Relaxed surfaces of CsYZnTe3 (Cmcm)

Miller indices refer to the conventional cell with roughly a = 4.4 Å, b = 16.7 Å, c = 11.6 Å. A slab's termination, or an adsorbate's site, needn't be the most stable one. Unless it was free, the lattice is the bulk crystal's, which may come from another functional.

A (100) slab (10 Cs, 30 Te, 10 Y and 10 Zn atoms), relaxed in r2SCAN+rVV10 with the first 12 atoms held:
60
Lattice="11.4583 0 0 0 16.3136 0 0 0 25.0207" pbc="T T F"
Y 0 0 12.51
Y 5.729 0 12.51
Te 2.865 0.98 12.51
Cs 8.594 4.168 12.51
Te 0.628 6.096 12.51
Te 5.101 6.096 12.51
Zn 2.865 7.484 12.51
Zn 8.594 8.83 12.51
Te 6.357 10.218 12.51
Te 10.83 10.218 12.51
Cs 2.865 12.146 12.51
Te 8.594 15.333 12.51
Cs 8.59 6.574 6.601
Cs 2.86 9.74 6.601
Te 2.863 0.654 7.84
Te 8.592 15.658 7.84
Te 0.625 6.1 8.019
Te 5.105 6.092 8.024
Te 6.354 10.215 8.02
Te 10.834 10.223 8.025
Y 5.728 0 8.456
Y 11.457 16.312 8.456
Zn 2.866 7.002 8.669
Zn 8.595 9.313 8.669
Zn 8.592 0.64 10.24
Cs 2.862 3.872 10.19
Y 0.001 8.158 10.215
Y 5.73 8.156 10.215
Cs 8.59 12.442 10.192
Zn 2.863 15.673 10.241
Te 6.389 2.098 10.331
Te 10.796 2.097 10.331
Te 8.595 7.18 10.326
Te 2.866 9.134 10.327
Te 0.66 14.215 10.332
Te 5.067 14.216 10.331
Te 6.389 2.099 14.689
Te 10.796 2.097 14.689
Te 8.595 7.179 14.694
Te 2.866 9.134 14.694
Te 0.66 14.216 14.69
Te 5.067 14.217 14.69
Zn 8.592 0.64 14.78
Cs 2.861 3.872 14.829
Y 0.001 8.158 14.805
Y 5.73 8.156 14.805
Cs 8.591 12.442 14.831
Zn 2.863 15.674 14.78
Zn 2.866 7.001 16.351
Zn 8.595 9.311 16.351
Y -0.001 0 16.565
Y 5.728 0.002 16.565
Te 0.625 6.098 17.001
Te 5.105 6.091 16.995
Te 6.354 10.214 17.002
Te 10.834 10.221 16.996
Te 2.863 0.655 17.181
Te 8.592 15.66 17.181
Cs 8.589 6.574 18.42
Cs 2.861 9.74 18.419

A (100) slab (16 Cs, 48 Te, 16 Y and 16 Zn atoms), relaxed in r2SCAN+rVV10 with the first 24 atoms held:
96
Lattice="11.4583 0 0 0 16.3136 0 0 0 31.5012" pbc="T T F"
Zn 8.594 0.673 14.671
Te 6.357 2.061 14.671
Te 10.83 2.061 14.671
Cs 2.865 3.989 14.671
Te 8.594 7.177 14.671
Y 0 8.157 14.671
Y 5.729 8.157 14.671
Te 2.865 9.137 14.671
Cs 8.594 12.325 14.671
Te 0.628 14.253 14.671
Te 5.101 14.253 14.671
Zn 2.865 15.641 14.671
Y 0 0 16.831
Y 5.729 0 16.831
Te 2.865 0.98 16.831
Cs 8.594 4.168 16.831
Te 0.628 6.096 16.831
Te 5.101 6.096 16.831
Zn 2.865 7.484 16.831
Zn 8.594 8.83 16.831
Te 6.357 10.218 16.831
Te 10.83 10.218 16.831
Cs 2.865 12.146 16.831
Te 8.594 15.333 16.831
Cs 8.593 6.495 6.575
Cs 2.863 9.818 6.574
Te 2.864 0.621 7.776
Te 8.594 15.691 7.777
Te 0.628 6.09 7.97
Te 5.103 6.083 7.975
Te 6.357 10.225 7.971
Te 10.832 10.232 7.976
Y 0 -0.001 8.434
Y 5.729 0 8.434
Zn 2.866 6.992 8.617
Zn 8.595 9.322 8.617
Cs 2.863 3.8 10.097
Y 0.001 8.158 10.12
Y 5.73 8.156 10.12
Cs 8.591 12.513 10.1
Zn 8.594 0.68 10.184
Zn 2.865 15.633 10.185
Te 6.379 2.108 10.291
Te 10.809 2.107 10.29
Te 8.595 7.204 10.286
Te 2.866 9.11 10.286
Te 0.65 14.205 10.291
Te 5.08 14.206 10.291
Te 2.864 0.936 12.438
Cs 8.593 4.234 12.429
Cs 2.864 12.079 12.429
Te 8.593 15.377 12.438
Y -0.001 0 12.547
Y 5.728 0 12.547
Te 0.632 6.109 12.451
Te 5.098 6.108 12.452
Zn 2.865 7.455 12.481
Zn 8.594 8.858 12.481
Te 6.361 10.205 12.451
Te 10.827 10.205 12.452
Zn 8.594 0.702 19.021
Te 6.361 2.048 19.05
Te 10.827 2.049 19.05
Y -0.001 8.157 18.954
Y 5.728 8.157 18.954
Te 0.632 14.266 19.05
Te 5.098 14.265 19.05
Zn 2.865 15.612 19.021
Cs 2.864 3.923 19.072
Te 8.593 7.22 19.063
Te 2.864 9.093 19.063
Cs 8.593 12.391 19.072
Te 2.866 0.952 21.215
Te 0.65 6.049 21.21
Te 5.08 6.05 21.211
Te 6.379 10.265 21.21
Te 10.809 10.264 21.21
Te 8.595 15.361 21.215
Zn 2.865 7.477 21.317
Zn 8.594 8.837 21.317
Y 0.001 0.001 21.382
Y 5.73 -0.001 21.381
Cs 8.592 4.357 21.404
Cs 2.862 11.957 21.401
Zn 8.595 1.164 22.884
Zn 2.866 15.148 22.884
Y 0 8.157 23.067
Y 5.729 8.158 23.067
Te 6.358 2.067 23.531
Te 10.832 2.074 23.527
Te 0.628 14.245 23.531
Te 5.103 14.238 23.526
Te 8.594 7.536 23.725
Te 2.864 8.779 23.724
Cs 2.864 1.662 24.926
Cs 8.593 14.652 24.927
